Relaxed surfaces of Er2GeI2 (R-3m)

Miller indices refer to the conventional cell with roughly a = 4.2 Å, c = 34.0 Å. A slab's termination, or an adsorbate's site, needn't be the most stable one. Unless it was free, the lattice is the bulk crystal's, which may come from another functional.

A (0001) slab (Er2GeI2), relaxed in r2SCAN+rVV10:
5
Lattice="4.1637 0 0 -2.0819 3.6059 0 0 0 22.2895" pbc="T T F"
I 0 0 7.635
Er 2.082 1.202 9.624
Ge 0 2.404 11.145
Er 0 0 12.666
I 2.082 1.202 14.654
